Relaxed structures: Fd-3m LaPt2(111) on Fm-3m CoSi2(111)

4 cells of LaPt2(111) on 9 of CoSi2(111), with [1-10] along [10-1]; the film is strained by +2.1% and +2.1% in the plane and −1.7% along its normal. The learned potential PET-MAD placed the film on the substrate, for up to three pairs of terminations. DFT then relaxed up to 6 Å on each side of the interface, with the rest of the substrate held and the rest of the film rigid, and the same atoms of each slab alone.

The interface (36 Co, 24 La, 48 Pt and 72 Si atoms), relaxed in r2SCAN+rVV10:
180
Lattice="11.2598 0 0 -5.6299 9.7513 0 0 0 38.4" pbc="T T F"
Si -0.005 2.168 7.386
Si 3.748 2.168 7.386
Si 7.501 2.168 7.386
Si -1.882 5.418 7.386
Si 1.871 5.418 7.386
Si 5.625 5.418 7.386
Si -3.759 8.669 7.386
Si -0.005 8.669 7.386
Si 3.748 8.669 7.386
Co 1.872 3.248 8.003
Co 5.626 3.248 8.003
Co 9.379 3.248 8.003
Co -0.004 6.499 8.003
Co 3.749 6.499 8.003
Co 7.502 6.499 8.003
Co -1.881 9.749 8.003
Co 1.872 9.749 8.003
Co 5.626 9.749 8.003
Si 1.873 1.083 8.78
Si 5.626 1.083 8.78
Si 9.379 1.083 8.78
Si -0.004 4.333 8.78
Si 3.749 4.333 8.78
Si 7.503 4.333 8.78
Si -1.88 7.584 8.78
Si 1.873 7.584 8.78
Si 5.626 7.584 8.78
Si 3.75 0.002 10.304
Si 7.504 0.002 10.304
Si 11.257 0.002 10.304
Si 1.874 3.252 10.304
Si 5.627 3.252 10.304
Si 9.38 3.252 10.304
Si -0.003 6.502 10.304
Si 3.75 6.502 10.304
Si 7.504 6.502 10.304
Co 1.87 1.084 11.076
Co 5.623 1.084 11.076
Co 9.377 1.084 11.076
Co -0.007 4.334 11.076
Co 3.747 4.334 11.076
Co 7.5 4.334 11.076
Co -1.883 7.585 11.076
Co 1.87 7.585 11.076
Co 5.623 7.585 11.076
Si -0.003 2.168 11.843
Si 3.75 2.168 11.843
Si 7.503 2.168 11.843
Si -1.88 5.418 11.843
Si 1.873 5.418 11.843
Si 5.626 5.418 11.843
Si -3.757 8.669 11.843
Si -0.004 8.669 11.843
Si 3.75 8.669 11.843
Si 1.842 1.062 13.377
Si 5.646 1.062 13.372
Si 9.375 1.087 13.375
Si -0.037 4.323 13.378
Si 3.748 4.338 13.36
Si 7.532 4.329 13.372
Si -1.891 7.591 13.393
Si 1.866 7.622 13.378
Si 5.63 7.626 13.378
Co 3.745 2.131 14.085
Co 1.839 5.439 14.082
Co 5.658 5.444 14.086
Co -0.032 2.15 14.165
Co 7.523 2.156 14.157
Co -1.88 5.42 14.19
Co -3.769 8.677 14.21
Co -0.007 8.667 14.188
Co 3.75 8.703 14.168
Si 1.868 3.248 14.772
Si 5.628 3.252 14.772
Si 3.751 6.508 14.776
Si -3.728 6.517 14.946
Si -0.025 6.514 14.941
Si -1.879 9.722 14.945
Si 11.258 0 15.001
Si -1.882 3.26 14.979
Si 1.863 9.748 14.98
Si 3.764 2.074 16.314
Si 1.806 5.461 16.304
Si 5.719 5.46 16.317
Si 7.528 2.151 16.447
Si -0.048 2.146 16.451
Si -1.87 5.426 16.477
Si -3.762 8.674 16.504
Si -0.009 8.656 16.475
Si 3.745 8.717 16.455
Co 1.892 3.242 17.022
Co 5.622 3.261 17.013
Co 3.773 6.494 17.028
Si 3.739 4.341 17.198
Co 9.369 3.273 17.348
Co -3.722 6.508 17.316
Co 0.006 6.496 17.303
Co -1.868 9.73 17.316
Co 1.841 9.746 17.351
Co -5.63 9.75 17.427
Si 0.206 4.333 17.848
Si 9.342 1.096 17.904
Si 2.011 1.245 17.881
Si 5.494 1.278 17.924
Si 7.284 4.36 17.924
Si 1.98 7.399 17.86
Si 5.567 7.386 17.894
Si -1.869 7.585 18.046
La -1.808 5.027 19.708
La 0.361 8.823 19.701
La -4.122 8.904 19.79
La 4.2 4.141 19.91
Pt 1.08 5.924 19.904
Pt 3.832 1.103 19.975
Pt 6.614 5.93 19.975
Pt 9.919 0.862 20.11
La 7.269 2.315 20.211
La 0.93 2.696 20.44
La 3.772 7.715 20.42
La -1.797 7.551 21.376
Pt 8.165 0.196 22.302
Pt 9.574 2.636 22.309
Pt 2.497 5.095 22.251
Pt 2.502 0.287 22.421
Pt 5.338 0.304 22.38
Pt 3.884 2.64 22.368
Pt 8.063 5.021 22.385
Pt -0.254 5.062 22.377
Pt 5.316 5.115 22.379
Pt 1.149 7.494 22.38
Pt 6.653 7.491 22.426
Pt 10.968 0.206 22.499
La 6.719 2.652 23.886
La 1.113 2.659 23.986
La 3.91 7.505 23.98
La -1.685 7.51 24.321
Pt -1.706 4.237 24.557
Pt 3.885 4.287 24.567
Pt -4.48 9.122 24.611
Pt 1.137 9.165 24.555
La 3.934 1.011 25.085
La 9.564 1.011 25.085
La 1.119 5.886 25.085
La 6.749 5.886 25.085
Pt 1.117 1.014 26.771
Pt 6.747 1.014 26.771
Pt -0.29 3.447 26.764
Pt 2.533 3.448 26.771
Pt 5.34 3.447 26.764
Pt 8.162 3.448 26.771
Pt -1.698 5.89 26.771
Pt 3.932 5.89 26.771
Pt -3.105 8.323 26.764
Pt -0.282 8.324 26.771
Pt 2.525 8.323 26.764
Pt 5.348 8.324 26.771
La 3.927 1.014 28.457
La 9.557 1.014 28.457
La 1.112 5.89 28.457
La 6.742 5.89 28.457
Pt 1.115 2.637 28.924
Pt 6.745 2.637 28.924
Pt -1.7 7.513 28.924
Pt 3.93 7.513 28.924
La -1.702 4.269 30.133
La 3.928 4.269 30.133
La -4.517 9.144 30.133
La 1.113 9.144 30.133
Pt -0.324 1.813 31.047
Pt 2.556 1.815 31.05
Pt 5.306 1.813 31.047
Pt 8.186 1.815 31.05
Pt 1.114 4.309 31.045
Pt 6.744 4.309 31.045
Pt -3.139 6.688 31.047
Pt -0.259 6.69 31.05
Pt 2.491 6.688 31.047
Pt 5.371 6.69 31.05
Pt -1.701 9.184 31.045
Pt 3.929 9.184 31.045

The strained slab of Fd-3m LaPt2(111) alone (24 La and 48 Pt atoms), relaxed in r2SCAN+rVV10:
72
Lattice="11.2598 0 0 -5.6299 9.7513 0 0 0 25.6" pbc="T T F"
La 3.457 4.105 7.134
La -1.753 4.401 7.195
La -4.411 9.172 7.15
La 1.51 9.175 7.227
Pt 9.543 0.985 7.689
Pt 3.691 1.094 7.667
Pt 1.11 5.826 7.677
Pt 6.997 5.988 7.659
La 6.569 2.775 8.263
La 4.209 7.309 8.35
La -1.527 7.653 8.305
La 0.824 2.523 8.412
Pt 5.388 0.232 9.778
Pt 10.97 0.137 9.906
Pt 8.178 0.205 9.933
Pt 3.929 2.649 9.928
Pt 9.491 2.663 9.917
Pt 5.351 5.041 9.851
Pt -0.3 5.088 9.921
Pt 2.526 5.077 9.911
Pt 1.157 7.537 9.871
Pt 6.817 7.525 9.941
Pt 2.535 0.21 9.973
Pt 8.171 5.103 9.953
La 6.747 2.636 11.629
La -1.691 7.539 11.65
La 1.126 2.668 11.677
La 3.898 7.536 11.655
Pt -1.691 4.272 12.143
Pt 3.949 4.29 12.128
Pt -4.534 9.15 12.145
Pt 1.081 9.154 12.118
La 3.931 1.023 12.641
La 9.561 1.023 12.641
La 1.116 5.899 12.641
La 6.746 5.899 12.641
Pt 1.115 1.027 14.328
Pt 6.745 1.027 14.328
Pt -0.293 3.46 14.32
Pt 2.53 3.461 14.328
Pt 5.337 3.46 14.32
Pt 8.16 3.461 14.328
Pt -1.7 5.903 14.328
Pt 3.93 5.903 14.328
Pt -3.108 8.336 14.32
Pt -0.285 8.336 14.328
Pt 2.522 8.336 14.32
Pt 5.345 8.336 14.328
La 3.924 1.027 16.014
La 9.554 1.027 16.014
La 1.109 5.903 16.014
La 6.739 5.903 16.014
Pt 1.113 2.65 16.48
Pt 6.743 2.65 16.48
Pt -1.702 7.526 16.48
Pt 3.928 7.526 16.48
La -1.705 4.282 17.689
La 3.925 4.282 17.689
La -4.52 9.157 17.689
La 1.11 9.157 17.689
Pt -0.327 1.825 18.603
Pt 2.553 1.827 18.606
Pt 5.303 1.825 18.603
Pt 8.183 1.827 18.606
Pt 1.111 4.322 18.601
Pt 6.741 4.322 18.601
Pt -3.142 6.701 18.603
Pt -0.262 6.703 18.606
Pt 2.488 6.701 18.603
Pt 5.368 6.703 18.606
Pt -1.704 9.197 18.601
Pt 3.926 9.197 18.601

The interface (36 Co, 24 La, 48 Pt and 72 Si atoms), relaxed in r2SCAN+rVV10:
180
Lattice="11.2598 0 0 -5.6299 9.7513 0 0 0 38.4" pbc="T T F"
Si -0.005 2.168 6.813
Si 3.748 2.168 6.813
Si 7.501 2.168 6.813
Si -1.882 5.418 6.813
Si 1.871 5.418 6.813
Si 5.625 5.418 6.813
Si -3.759 8.669 6.813
Si -0.005 8.669 6.813
Si 3.748 8.669 6.813
Co 1.872 3.248 7.43
Co 5.626 3.248 7.43
Co 9.379 3.248 7.43
Co -0.004 6.499 7.43
Co 3.749 6.499 7.43
Co 7.502 6.499 7.43
Co -1.881 9.749 7.43
Co 1.872 9.749 7.43
Co 5.626 9.749 7.43
Si 1.873 1.083 8.207
Si 5.626 1.083 8.207
Si 9.379 1.083 8.207
Si -0.004 4.333 8.207
Si 3.749 4.333 8.207
Si 7.503 4.333 8.207
Si -1.88 7.584 8.207
Si 1.873 7.584 8.207
Si 5.626 7.584 8.207
Si 3.75 0.002 9.73
Si 7.504 0.002 9.73
Si 11.257 0.002 9.73
Si 1.874 3.252 9.73
Si 5.627 3.252 9.73
Si 9.38 3.252 9.73
Si -0.003 6.502 9.73
Si 3.75 6.502 9.73
Si 7.504 6.502 9.73
Co 1.87 1.084 10.503
Co 5.623 1.084 10.503
Co 9.377 1.084 10.503
Co -0.007 4.334 10.503
Co 3.747 4.334 10.503
Co 7.5 4.334 10.503
Co -1.883 7.585 10.503
Co 1.87 7.585 10.503
Co 5.623 7.585 10.503
Si -0.003 2.168 11.27
Si 3.75 2.168 11.27
Si 7.503 2.168 11.27
Si -1.88 5.418 11.27
Si 1.873 5.418 11.27
Si 5.626 5.418 11.27
Si -3.757 8.669 11.27
Si -0.004 8.669 11.27
Si 3.75 8.669 11.27
Si 1.849 1.107 12.809
Si 5.621 1.112 12.804
Si 9.366 1.091 12.808
Si -0.013 4.331 12.806
Si 3.735 4.343 12.801
Si 7.476 4.324 12.804
Si -1.89 7.59 12.813
Si 1.871 7.594 12.806
Si 5.594 7.593 12.809
Co -3.786 8.684 13.532
Co 0.008 8.696 13.55
Co -0.022 2.181 13.601
Co 3.733 2.191 13.555
Co 7.494 2.172 13.604
Co -1.899 5.393 13.55
Co 1.871 5.418 13.553
Co 5.598 5.42 13.555
Co 3.728 8.676 13.601
Si -0.011 6.505 14.245
Si 3.739 0.014 14.268
Si 11.238 0.01 14.341
Si 1.863 3.259 14.342
Si 5.616 3.256 14.344
Si 3.738 6.505 14.342
Si 7.486 6.503 14.269
Si 7.505 0.017 14.389
Si 9.365 3.24 14.39
Si 3.74 2.204 15.832
Si -1.903 5.33 15.819
Si 1.886 5.409 15.825
Si 5.589 5.406 15.832
Si -3.814 8.7 15.782
Si 0.059 8.73 15.818
Si -0.001 2.183 15.886
Si 7.491 2.173 15.898
Si 3.737 8.655 15.886
Co -3.757 6.514 16.541
Co -0.037 6.52 16.486
Co -1.892 9.745 16.539
Co 5.635 3.245 16.682
Co 1.85 3.259 16.669
Co 3.731 6.514 16.668
Co -5.609 9.735 16.666
Co 7.492 0.006 16.773
Co 9.368 3.255 16.777
Si -1.886 7.587 16.783
Si 9.431 1.052 17.157
Si 1.94 1.036 17.303
Si 3.74 4.338 17.32
Si -0.014 4.487 17.321
Si 1.736 7.515 17.32
Si 5.7 7.548 17.303
Si 5.51 1.027 17.359
Si 7.493 4.462 17.36
Pt 3.64 0.957 19.071
Pt 0.674 6.111 19.077
Pt 6.614 6.116 19.071
Pt 8.947 1.347 19.312
La 0.616 2.623 19.529
La 3.664 7.928 19.524
La 6.288 2.866 19.62
La -2.02 7.662 19.629
Pt 2.149 5.257 21.248
Pt 2.109 0.408 21.329
Pt 3.54 2.808 21.252
Pt 4.966 5.279 21.251
Pt 6.326 7.72 21.329
Pt 4.949 0.384 21.389
Pt 10.55 0.412 21.408
Pt -0.641 5.237 21.362
Pt 7.77 5.274 21.39
Pt 0.781 7.69 21.36
Pt 7.745 0.378 21.469
Pt 9.179 2.859 21.475
La 0.745 2.858 22.939
La 3.527 7.673 22.936
La 6.339 2.842 22.976
La -2.101 7.714 22.998
Pt 3.543 4.456 23.468
Pt -4.885 9.322 23.524
Pt -2.086 4.523 23.556
Pt 0.676 9.299 23.555
La 3.533 1.215 24.004
La 0.729 6.079 24.007
La 6.343 6.082 24.005
La 9.172 1.202 24.08
Pt 0.717 1.212 25.728
Pt 6.347 1.212 25.728
Pt -0.69 3.645 25.721
Pt 2.132 3.646 25.728
Pt 4.939 3.645 25.721
Pt 7.762 3.646 25.728
Pt -2.098 6.088 25.728
Pt 3.532 6.088 25.728
Pt -3.505 8.521 25.721
Pt -0.683 8.521 25.728
Pt 2.125 8.521 25.721
Pt 4.947 8.521 25.728
La 3.53 1.211 27.414
La 9.159 1.211 27.414
La 0.715 6.087 27.414
La 6.345 6.087 27.414
Pt 0.716 2.836 27.939
Pt 6.346 2.836 27.939
Pt -2.099 7.712 27.939
Pt 3.531 7.712 27.939
La -2.097 4.464 28.358
La 3.533 4.464 28.358
La -4.912 9.34 28.358
La 0.718 9.34 28.358
Pt -0.711 2.027 30.141
Pt 2.139 2.005 30.135
Pt 4.919 2.027 30.141
Pt 7.769 2.005 30.135
Pt 0.732 4.487 30.137
Pt 6.362 4.487 30.137
Pt -3.526 6.902 30.141
Pt -0.676 6.881 30.135
Pt 2.104 6.902 30.141
Pt 4.954 6.881 30.135
Pt -2.083 9.363 30.137
Pt 3.546 9.363 30.137
La -2.126 4.488 31.589
La 3.504 4.488 31.589
La -4.941 9.363 31.589
La 0.689 9.363 31.589

The strained slab of Fd-3m LaPt2(111) alone (24 La and 48 Pt atoms), relaxed in r2SCAN+rVV10:
72
Lattice="11.2598 0 0 -5.6299 9.7513 0 0 0 26.88" pbc="T T F"
La -4.867 9.362 7.022
Pt 3.151 0.96 7.501
Pt 9.665 1.146 7.523
Pt 6.577 6.562 7.517
Pt 0.727 6.067 7.56
La 0.687 3.237 7.842
La -1.767 7.461 7.837
La 5.946 2.546 7.946
La 3.473 7.68 8.64
Pt 4.906 0.362 9.621
Pt 7.668 0.564 9.599
Pt 3.53 2.792 9.623
Pt 5.043 5.114 9.601
Pt 9.217 2.846 9.706
Pt 2.171 5.196 9.739
Pt 7.807 5.312 9.697
Pt 0.694 7.759 9.74
Pt 10.641 0.445 9.833
Pt -0.651 5.285 9.807
Pt 6.406 7.74 9.835
Pt 2.165 0.398 9.879
La 0.606 2.871 11.416
La 6.526 2.934 11.389
La -2.117 7.577 11.42
Pt 3.567 4.328 11.863
Pt -2.103 4.453 11.935
Pt 0.639 9.418 11.866
Pt -4.88 9.356 11.97
La 9.139 0.71 12.296
La 1.147 6.319 12.305
La 5.897 6.302 12.282
La 3.57 1.212 12.405
Pt 0.718 1.208 14.122
Pt 6.348 1.208 14.122
Pt -0.689 3.641 14.115
Pt 2.134 3.641 14.123
Pt 4.941 3.641 14.115
Pt 7.763 3.641 14.123
Pt -2.097 6.083 14.122
Pt 3.533 6.083 14.122
Pt -3.504 8.516 14.115
Pt -0.681 8.517 14.123
Pt 2.126 8.516 14.115
Pt 4.949 8.517 14.123
La 3.531 1.207 15.809
La 9.161 1.207 15.809
La 0.716 6.082 15.809
La 6.346 6.082 15.809
Pt 0.717 2.832 16.333
Pt 6.347 2.832 16.333
Pt -2.098 7.707 16.333
Pt 3.532 7.707 16.333
La -2.096 4.46 16.753
La 3.534 4.46 16.753
La -4.911 9.335 16.753
La 0.719 9.335 16.753
Pt -0.71 2.022 18.536
Pt 2.141 2.001 18.53
Pt 4.92 2.022 18.536
Pt 7.771 2.001 18.53
Pt 0.733 4.483 18.532
Pt 6.363 4.483 18.532
Pt -3.525 6.898 18.536
Pt -0.674 6.877 18.53
Pt 2.105 6.898 18.536
Pt 4.956 6.877 18.53
Pt -2.082 9.358 18.532
Pt 3.548 9.358 18.532
La -2.124 4.483 19.983
La 3.505 4.483 19.983
La -4.939 9.359 19.983
La 0.691 9.359 19.983

The interface (36 Co, 24 La, 48 Pt and 72 Si atoms), relaxed in r2SCAN+rVV10:
180
Lattice="11.2598 0 0 -5.6299 9.7513 0 0 0 40.32" pbc="T T F"
Si -0.005 2.168 7.394
Si 3.748 2.168 7.394
Si 7.501 2.168 7.394
Si -1.882 5.418 7.394
Si 1.871 5.418 7.394
Si 5.625 5.418 7.394
Si -3.759 8.669 7.394
Si -0.005 8.669 7.394
Si 3.748 8.669 7.394
Co 1.872 3.248 8.011
Co 5.626 3.248 8.011
Co 9.379 3.248 8.011
Co -0.004 6.499 8.011
Co 3.749 6.499 8.011
Co 7.502 6.499 8.011
Co -1.881 9.749 8.011
Co 1.872 9.749 8.011
Co 5.626 9.749 8.011
Si 1.873 1.083 8.787
Si 5.626 1.083 8.787
Si 9.379 1.083 8.787
Si -0.004 4.333 8.787
Si 3.749 4.333 8.787
Si 7.503 4.333 8.787
Si -1.88 7.584 8.787
Si 1.873 7.584 8.787
Si 5.626 7.584 8.787
Si 3.75 0.002 10.311
Si 7.504 0.002 10.311
Si 11.257 0.002 10.311
Si 1.874 3.252 10.311
Si 5.627 3.252 10.311
Si 9.38 3.252 10.311
Si -0.003 6.502 10.311
Si 3.75 6.502 10.311
Si 7.504 6.502 10.311
Co 1.87 1.084 11.084
Co 5.623 1.084 11.084
Co 9.377 1.084 11.084
Co -0.007 4.334 11.084
Co 3.747 4.334 11.084
Co 7.5 4.334 11.084
Co -1.883 7.585 11.084
Co 1.87 7.585 11.084
Co 5.623 7.585 11.084
Si -0.003 2.168 11.851
Si 3.75 2.168 11.851
Si 7.503 2.168 11.851
Si -1.88 5.418 11.851
Si 1.873 5.418 11.851
Si 5.626 5.418 11.851
Si -3.757 8.669 11.851
Si -0.004 8.669 11.851
Si 3.75 8.669 11.851
Si 1.874 1.083 13.39
Si 5.622 1.093 13.387
Si 9.388 1.102 13.386
Si -0.015 4.318 13.386
Si 3.751 4.314 13.384
Si 7.511 4.33 13.384
Si -1.891 7.584 13.387
Si 1.868 7.588 13.386
Si 5.644 7.594 13.384
Co 1.865 5.397 14.124
Co 5.638 5.411 14.118
Co -0.018 8.676 14.14
Co 3.764 8.686 14.124
Co -0.001 2.166 14.173
Co 3.745 2.162 14.175
Co 7.509 2.177 14.151
Co -1.885 5.408 14.151
Co -3.754 8.675 14.175
Si 3.755 6.498 14.809
Si 0.007 0.006 14.947
Si 7.505 0.002 14.871
Si -1.871 3.245 14.944
Si 1.873 3.239 14.947
Si 5.629 3.247 14.912
Si -3.752 6.501 14.912
Si -0.003 6.499 14.871
Si 3.746 0.002 14.96
Si 3.741 2.146 16.45
Si 7.529 2.188 16.432
Si -1.886 5.385 16.432
Si 1.865 5.38 16.385
Si 5.669 5.393 16.387
Si -3.743 8.686 16.45
Si -0.019 8.677 16.393
Si 3.778 8.694 16.385
Si 0.016 2.156 16.456
Co 3.763 6.493 17.046
Co 5.633 3.259 17.226
Co 0.021 6.508 17.155
Co 7.499 6.491 17.226
Co 1.879 9.726 17.155
Co -1.856 3.237 17.297
Co 1.883 3.239 17.31
Co -5.619 9.748 17.31
Co -1.876 9.749 17.352
Si 3.758 4.43 17.744
Si 1.959 7.535 17.688
Si 5.547 7.529 17.745
Si 9.328 1.031 17.826
Si 5.708 1.106 17.773
Si 0.016 4.405 17.826
Si -1.859 7.503 17.774
Si 7.503 4.334 17.911
Si 1.858 1.092 17.977
La 0.139 8.587 19.78
La 4.056 2.441 19.929
La -3.84 8.264 19.93
La -0.388 2.39 20.139
Pt 3.741 0.008 22.025
Pt 9.433 0.103 22.022
Pt 8.062 2.444 22.022
Pt -1.837 4.801 22.022
Pt 0.875 4.784 22.021
Pt 3.884 4.782 22.004
Pt 6.621 4.847 22.017
Pt 5.309 7.25 22.006
Pt 0.916 0.096 22.069
Pt 6.665 0.155 22.111
Pt 2.252 2.413 22.071
Pt -0.554 7.155 22.113
La 2.433 7.264 22.829
La 5.256 2.502 23.48
La -3.29 7.201 23.481
La -0.525 2.472 23.634
Pt 8.005 4.05 24.189
Pt 2.384 4.071 24.174
Pt -0.459 8.936 24.169
Pt 5.177 8.908 24.174
La 8.008 0.647 24.724
La 2.406 0.778 24.722
La -0.31 5.743 24.724
La 5.103 5.722 24.695
Pt -0.446 0.801 26.372
Pt 5.184 0.801 26.372
Pt -1.853 3.234 26.364
Pt 0.969 3.235 26.372
Pt 3.777 3.234 26.364
Pt 6.599 3.235 26.372
Pt -3.261 5.677 26.372
Pt 2.369 5.677 26.372
Pt -4.668 8.11 26.364
Pt -1.846 8.111 26.372
Pt 0.962 8.11 26.364
Pt 3.784 8.111 26.372
La 2.368 0.795 28.037
La 7.998 0.795 28.037
La -0.447 5.67 28.037
La 5.183 5.67 28.037
Pt -0.447 2.423 28.56
Pt 5.183 2.423 28.56
Pt -3.262 7.299 28.56
Pt 2.368 7.299 28.56
La 2.369 4.046 29.099
La 7.999 4.046 29.099
La -0.446 8.922 29.099
La 5.184 8.922 29.099
Pt 0.959 1.609 30.735
Pt 3.78 1.611 30.729
Pt 6.589 1.609 30.735
Pt 9.41 1.611 30.729
Pt -0.443 4.049 30.74
Pt 5.187 4.049 30.74
Pt -1.856 6.485 30.735
Pt 0.966 6.487 30.729
Pt 3.774 6.485 30.735
Pt 6.596 6.487 30.729
Pt -3.258 8.925 30.74
Pt 2.372 8.925 30.74
La 2.371 4.057 32.566
La 8.001 4.057 32.566
La -0.444 8.933 32.566
La 5.186 8.933 32.566
Pt 2.383 0.822 32.907
Pt 8.013 0.822 32.907
Pt -0.432 5.697 32.907
Pt 5.198 5.697 32.907

The strained slab of Fd-3m LaPt2(111) alone (24 La and 48 Pt atoms), relaxed in r2SCAN+rVV10:
72
Lattice="11.2598 0 0 -5.6299 9.7513 0 0 0 26.88" pbc="T T F"
La -0.466 8.94 6.799
La -0.382 2.39 7.731
La 5.249 2.791 7.676
La -3.546 7.075 7.676
La 2.542 7.203 8.296
Pt 6.655 0.044 8.977
Pt -0.458 7.221 8.976
Pt -1.866 9.744 8.958
Pt 9.528 0.126 9.142
Pt 2.445 2.342 9.12
Pt 7.996 2.424 9.147
Pt 0.904 4.688 9.14
Pt -1.852 4.875 9.144
Pt -4.559 9.722 9.117
Pt 3.835 4.77 9.206
Pt 6.613 4.853 9.179
Pt 5.295 7.302 9.208
La 5.352 2.428 11.008
La -0.63 2.534 11.024
La -3.178 7.161 11.007
Pt 2.378 3.913 11.338
Pt -0.531 8.98 11.267
Pt 5.312 8.995 11.339
Pt 8 4.058 11.388
La 8.025 0.169 11.688
La 0.112 5.97 11.687
La 2.347 0.816 11.818
La 4.801 5.898 11.799
Pt -0.438 0.799 13.585
Pt 5.192 0.799 13.585
Pt -1.845 3.232 13.578
Pt 0.978 3.233 13.585
Pt 3.785 3.232 13.578
Pt 6.608 3.233 13.585
Pt -3.252 5.675 13.585
Pt 2.377 5.675 13.585
Pt -4.66 8.108 13.578
Pt -1.837 8.108 13.585
Pt 0.97 8.108 13.578
Pt 3.793 8.108 13.585
La 2.376 0.792 15.25
La 8.006 0.792 15.25
La -0.439 5.668 15.25
La 5.191 5.668 15.25
Pt -0.438 2.421 15.773
Pt 5.192 2.421 15.773
Pt -3.253 7.297 15.773
Pt 2.377 7.297 15.773
La 2.377 4.044 16.313
La 8.007 4.044 16.313
La -0.438 8.919 16.313
La 5.192 8.919 16.313
Pt 0.967 1.607 17.949
Pt 3.789 1.609 17.943
Pt 6.597 1.607 17.949
Pt 9.419 1.609 17.943
Pt -1.848 6.483 17.949
Pt 0.974 6.484 17.943
Pt 3.782 6.483 17.949
Pt 6.604 6.484 17.943
Pt -0.435 4.046 17.953
Pt 5.195 4.046 17.953
Pt -3.25 8.922 17.953
Pt 2.38 8.922 17.953
La 2.379 4.055 19.779
La 8.009 4.055 19.779
La -0.436 8.93 19.779
La 5.194 8.93 19.779
Pt 2.391 0.819 20.121
Pt 8.021 0.819 20.121
Pt -0.424 5.695 20.121
Pt 5.206 5.695 20.121
